Relaxed surfaces of Sc2Co5B4 (Pbam)

Miller indices refer to the conventional cell with roughly a = 9.3 Å, b = 8.0 Å, c = 3.0 Å. A slab's termination, or an adsorbate's site, needn't be the most stable one. Unless it was free, the lattice is the bulk crystal's, which may come from another functional.

A (010) slab (16 B, 20 Co and 8 Sc atoms, net moment 3.6 μB), relaxed in RPBE:
44
Lattice="2.9497 0 0 0 9.2272 0 0 0 30.2403" pbc="T T F"
Sc 0 1.958 7.556
B 0 8.24 7.919
Co 1.475 4.249 8.034
Co 1.475 6.86 8.083
B 0 5.471 8.548
Co 1.475 0.072 8.735
B 0 3.844 9.334
Co 1.475 2.369 9.673
B 0 0.908 10.035
Sc 0 7.5 10.246
Co 1.475 5.002 10.499
Co 1.475 0.414 11.521
Sc 0 2.884 11.727
B 0 5.503 11.899
Co 1.475 6.993 12.321
B 0 8.388 12.753
Co 1.475 4.588 13.084
B 0 0.777 13.318
Co 1.475 2.175 13.78
B 0 3.669 14.237
Sc 0 6.275 14.418
Co 1.475 8.742 14.516
Co 1.475 4.128 15.725
Sc 0 1.661 15.822
B 0 8.282 16.003
Co 1.475 6.788 16.46
B 0 5.391 16.923
Co 1.475 9.202 17.157
B 0 3.774 17.487
Co 1.475 2.38 17.92
B 0 0.889 18.341
Sc 0 7.498 18.514
Co 1.475 5.028 18.72
Co 1.475 0.388 19.741
Sc 0 2.886 19.994
B 0 5.522 20.205
Co 1.475 6.983 20.568
B 0 8.457 20.907
Co 1.475 4.685 21.505
B 0 0.857 21.692
Co 1.475 2.246 22.157
Co 1.475 8.862 22.206
B 0 3.626 22.321
Sc 0 6.572 22.684

A (010) slab with O added as an adsorbate (48 B, 60 Co, 1 O and 24 Sc atoms, net moment 11.1 μB), relaxed in RPBE with the first 66 atoms held:
133
Lattice="8.8492 0 0 0 9.2272 0 0 0 30.2403" pbc="T T F"
Sc 0 1.958 6.306
Sc 2.95 1.958 6.306
Sc 5.899 1.958 6.306
B 0 8.24 6.669
B 2.95 8.24 6.669
B 5.899 8.24 6.669
Co 1.475 4.249 6.784
Co 4.425 4.249 6.784
Co 7.374 4.249 6.784
Co 1.475 6.86 6.833
Co 4.425 6.86 6.833
Co 7.374 6.86 6.833
B 0 5.471 7.298
B 2.95 5.471 7.298
B 5.899 5.471 7.298
Co 1.475 0.072 7.485
Co 4.425 0.072 7.485
Co 7.374 0.072 7.485
B 0 3.844 8.084
B 2.95 3.844 8.084
B 5.899 3.844 8.084
Co 1.475 2.369 8.423
Co 4.425 2.369 8.423
Co 7.374 2.369 8.423
B 0 0.908 8.785
B 2.95 0.908 8.785
B 5.899 0.908 8.785
Sc 0 7.5 8.996
Sc 2.95 7.5 8.996
Sc 5.899 7.5 8.996
Co 1.475 5.002 9.249
Co 4.425 5.002 9.249
Co 7.374 5.002 9.249
Co 1.475 0.414 10.271
Co 4.425 0.414 10.271
Co 7.374 0.414 10.271
Sc 0 2.884 10.477
Sc 2.95 2.884 10.477
Sc 5.899 2.884 10.477
B 0 5.503 10.649
B 2.95 5.503 10.649
B 5.899 5.503 10.649
Co 1.475 6.993 11.071
Co 4.425 6.993 11.071
Co 7.374 6.993 11.071
B 0 8.388 11.503
B 2.95 8.388 11.503
B 5.899 8.388 11.503
Co 1.475 4.588 11.834
Co 4.425 4.588 11.834
Co 7.374 4.588 11.834
B 0 0.777 12.068
B 2.95 0.777 12.068
B 5.899 0.777 12.068
Co 1.475 2.175 12.53
Co 4.425 2.175 12.53
Co 7.374 2.175 12.53
B 0 3.669 12.987
B 2.95 3.669 12.987
B 5.899 3.669 12.987
Sc 0 6.275 13.168
Sc 2.95 6.275 13.168
Sc 5.899 6.275 13.168
Co 1.475 8.742 13.266
Co 4.425 8.742 13.266
Co 7.374 8.742 13.266
Co 1.475 4.132 14.475
Co 4.423 4.128 14.475
Co 7.376 4.128 14.475
Sc 0.001 1.659 14.571
Sc 2.948 1.659 14.571
Sc 5.899 1.657 14.574
B 0.001 8.28 14.755
B 2.948 8.28 14.755
B 5.899 8.285 14.759
Co 1.475 6.791 15.209
Co 4.425 6.789 15.211
Co 7.374 6.789 15.211
B 2.951 5.394 15.671
B 5.899 5.393 15.67
B 8.848 5.394 15.671
Co 1.475 9.202 15.918
Co 4.416 9.201 15.907
Co 7.383 9.201 15.907
B 0 3.775 16.235
B 2.949 3.775 16.235
B 5.899 3.77 16.229
Co 1.475 2.377 16.668
Co 4.418 2.38 16.663
Co 7.381 2.38 16.663
B 0.01 0.892 17.097
B 2.94 0.892 17.097
B 5.899 0.884 17.093
Sc 0.004 7.497 17.271
Sc 2.946 7.497 17.271
Sc 5.899 7.498 17.27
Co 1.475 5.025 17.446
Co 4.422 5.031 17.46
Co 7.377 5.031 17.46
Co 4.406 0.396 18.477
Co 7.392 0.396 18.477
Co 1.475 0.382 18.568
Sc 0.002 2.896 18.735
Sc 2.948 2.896 18.735
Sc 5.899 2.891 18.725
B 5.899 5.532 18.946
B 0.001 5.52 18.959
B 2.949 5.52 18.959
Co 1.475 6.974 19.315
Co 4.402 6.983 19.316
Co 7.397 6.983 19.316
B 5.899 8.461 19.636
B 0.017 8.424 19.696
B 2.932 8.424 19.696
Co 1.475 4.677 20.225
Co 4.442 4.679 20.235
Co 7.357 4.679 20.235
B 0.011 0.857 20.389
B 2.939 0.857 20.389
B 5.899 0.875 20.416
Co 1.475 2.25 20.9
Co 4.411 2.246 20.891
Co 7.388 2.246 20.891
Co 4.439 8.88 20.926
Co 7.36 8.88 20.926
B 0 3.642 21.051
B 2.95 3.642 21.051
B 5.899 3.611 21.055
Co 1.475 8.876 21.05
Sc 5.899 6.57 21.395
Sc 0.024 6.57 21.579
Sc 2.926 6.57 21.579
O 1.475 7.431 22.549

A (010) slab (48 B, 60 Co and 24 Sc atoms, net moment 10.7 μB), relaxed in RPBE with the first 66 atoms held:
132
Lattice="8.8492 0 0 0 9.2272 0 0 0 30.2403" pbc="T T F"
Sc 0 1.958 6.306
Sc 2.95 1.958 6.306
Sc 5.899 1.958 6.306
B 0 8.24 6.669
B 2.95 8.24 6.669
B 5.899 8.24 6.669
Co 1.475 4.249 6.784
Co 4.425 4.249 6.784
Co 7.374 4.249 6.784
Co 1.475 6.86 6.833
Co 4.425 6.86 6.833
Co 7.374 6.86 6.833
B 0 5.471 7.298
B 2.95 5.471 7.298
B 5.899 5.471 7.298
Co 1.475 0.072 7.485
Co 4.425 0.072 7.485
Co 7.374 0.072 7.485
B 0 3.844 8.084
B 2.95 3.844 8.084
B 5.899 3.844 8.084
Co 1.475 2.369 8.423
Co 4.425 2.369 8.423
Co 7.374 2.369 8.423
B 0 0.908 8.785
B 2.95 0.908 8.785
B 5.899 0.908 8.785
Sc 0 7.5 8.996
Sc 2.95 7.5 8.996
Sc 5.899 7.5 8.996
Co 1.475 5.002 9.249
Co 4.425 5.002 9.249
Co 7.374 5.002 9.249
Co 1.475 0.414 10.271
Co 4.425 0.414 10.271
Co 7.374 0.414 10.271
Sc 0 2.884 10.477
Sc 2.95 2.884 10.477
Sc 5.899 2.884 10.477
B 0 5.503 10.649
B 2.95 5.503 10.649
B 5.899 5.503 10.649
Co 1.475 6.993 11.071
Co 4.425 6.993 11.071
Co 7.374 6.993 11.071
B 0 8.388 11.503
B 2.95 8.388 11.503
B 5.899 8.388 11.503
Co 1.475 4.588 11.834
Co 4.425 4.588 11.834
Co 7.374 4.588 11.834
B 0 0.777 12.068
B 2.95 0.777 12.068
B 5.899 0.777 12.068
Co 1.475 2.175 12.53
Co 4.425 2.175 12.53
Co 7.374 2.175 12.53
B 0 3.669 12.987
B 2.95 3.669 12.987
B 5.899 3.669 12.987
Sc 0 6.275 13.168
Sc 2.95 6.275 13.168
Sc 5.899 6.275 13.168
Co 1.475 8.742 13.266
Co 4.425 8.742 13.266
Co 7.374 8.742 13.266
Co 1.475 4.129 14.475
Co 4.424 4.128 14.475
Co 7.375 4.128 14.475
Sc 0 1.661 14.572
Sc 2.95 1.661 14.572
Sc 5.899 1.661 14.573
B 0 8.282 14.754
B 2.95 8.282 14.754
B 5.899 8.283 14.754
Co 1.475 6.787 15.211
Co 4.425 6.788 15.211
Co 7.374 6.788 15.211
B 2.951 5.391 15.673
B 5.899 5.39 15.673
B 8.848 5.391 15.673
Co 1.475 9.202 15.908
Co 4.424 9.202 15.907
Co 7.375 9.202 15.907
B 0 3.774 16.238
B 2.95 3.774 16.238
B 5.899 3.773 16.238
Co 1.475 2.381 16.671
Co 4.425 2.38 16.671
Co 7.374 2.38 16.671
B 0.001 0.89 17.092
B 2.949 0.89 17.092
B 5.899 0.888 17.094
Sc 0 7.498 17.264
Sc 2.95 7.498 17.264
Sc 5.899 7.499 17.264
Co 1.475 5.028 17.473
Co 4.425 5.028 17.472
Co 7.374 5.028 17.472
Co 1.475 0.388 18.496
Co 4.42 0.385 18.491
Co 7.379 0.385 18.491
Sc 0 2.887 18.744
Sc 2.95 2.887 18.744
Sc 5.899 2.883 18.745
B 2.951 5.522 18.954
B 5.899 5.522 18.954
B 8.848 5.522 18.954
Co 1.475 6.98 19.319
Co 4.425 6.982 19.32
Co 7.374 6.982 19.32
B 0.001 8.455 19.657
B 2.949 8.455 19.657
B 5.899 8.462 19.657
Co 1.475 4.686 20.257
Co 4.426 4.686 20.257
Co 7.373 4.686 20.257
B 0.002 0.855 20.442
B 2.948 0.855 20.442
B 5.899 0.855 20.456
Co 1.475 2.245 20.906
Co 4.422 2.246 20.909
Co 7.377 2.246 20.909
Co 1.475 8.858 20.958
Co 4.423 8.862 20.957
Co 7.376 8.862 20.957
B 0 3.627 21.072
B 2.95 3.627 21.072
B 5.899 3.625 21.073
Sc 0.001 6.573 21.436
Sc 2.949 6.573 21.436
Sc 5.899 6.576 21.435
